Relaxed point defects in ZnSi3Ru4 (Im-3m)

Each is one defect in a periodic cell, named by the atoms that it adds and removes. Nearby atoms may have rearranged, and its site needn't be the most stable one. Unless it was free, the lattice is the bulk crystal's, which may come from another functional.

One interstitial H atom (HRu4Si3Zn), relaxed in r2SCAN with the lattice free:
9
Lattice="-2.9337 -2.9736 -2.7836 2.9751 -2.8287 -2.9679 2.7886 -3.0218 2.9734" pbc="T T T"
Ru 1.48 -4.421 -4.362
Si 0.031 -5.888 -3.011
Si -0.054 -3.059 -2.933
Si 2.78 -6.105 -2.843
Ru 1.454 -4.43 -1.418
H 0.089 -1.607 -0.701
Zn -0.12 -5.944 0.03
Ru 1.417 -1.619 1.223
Ru 4.245 -4.481 1.254
